Relaxed surfaces of OsIr2Ni2Pt (P4/mmm)

Miller indices refer to the conventional cell with roughly a = 2.7 Å, c = 11.0 Å. A slab's termination, or an adsorbate's site, needn't be the most stable one. Unless it was free, the lattice is the bulk crystal's, which may come from another functional.

A (001) slab (2 Ir, 2 Ni, 1 Os and 1 Pt atoms, net moment 1.6 μB), relaxed in RPBE with the first 2 atoms held:
6
Lattice="2.7281 0 0 0 2.7281 0 0 0 23.6415" pbc="T T F"
Ir 1.364 1.364 10.846
Os 0 0 12.741
Pt 1.364 1.364 7.234
Ni 0 0 9.024
Ir 1.364 1.364 14.649
Ni 0 0 16.372

A (001) slab with N added as an adsorbate (8 Ir, 1 N, 8 Ni, 4 Os and 4 Pt atoms, net moment 5.3 μB), relaxed in RPBE with the first 16 atoms held:
25
Lattice="5.4563 0 0 0 5.4563 0 0 0 23.6415" pbc="T T F"
Pt 1.364 1.364 5.984
Pt 4.092 1.364 5.984
Pt 1.364 4.092 5.984
Pt 4.092 4.092 5.984
Ni 0 0 7.774
Ni 2.728 0 7.774
Ni 0 2.728 7.774
Ni 2.728 2.728 7.774
Ir 1.364 1.364 9.596
Ir 4.092 1.364 9.596
Ir 1.364 4.092 9.596
Ir 4.092 4.092 9.596
Os 0 0 11.491
Os 2.728 0 11.491
Os 0 2.728 11.491
Os 2.728 2.728 11.491
Ir 4.092 1.364 13.325
Ir 1.364 1.364 13.37
Ir 4.092 4.092 13.37
Ir 1.364 4.092 13.456
Ni 2.766 0.038 15.191
Ni 5.419 0.038 15.191
Ni 2.766 2.691 15.191
Ni 5.419 2.691 15.191
N 4.092 1.364 15.525

A (001) slab with O added as an adsorbate (8 Ir, 8 Ni, 1 O, 4 Os and 4 Pt atoms, net moment 6 μB), relaxed in RPBE with the first 16 atoms held:
25
Lattice="5.4563 0 0 0 5.4563 0 0 0 23.6415" pbc="T T F"
Pt 1.364 1.364 5.984
Pt 4.092 1.364 5.984
Pt 1.364 4.092 5.984
Pt 4.092 4.092 5.984
Ni 0 0 7.774
Ni 2.728 0 7.774
Ni 0 2.728 7.774
Ni 2.728 2.728 7.774
Ir 1.364 1.364 9.596
Ir 4.092 1.364 9.596
Ir 1.364 4.092 9.596
Ir 4.092 4.092 9.596
Os 0 0 11.491
Os 2.728 0 11.491
Os 0 2.728 11.491
Os 2.728 2.728 11.491
Ir 4.092 1.364 13.286
Ir 1.364 1.364 13.387
Ir 4.092 4.092 13.387
Ir 1.364 4.092 13.533
Ni 2.816 0.088 15.189
Ni 5.369 0.088 15.189
Ni 2.816 2.64 15.189
Ni 5.369 2.64 15.189
O 4.092 1.364 16.08
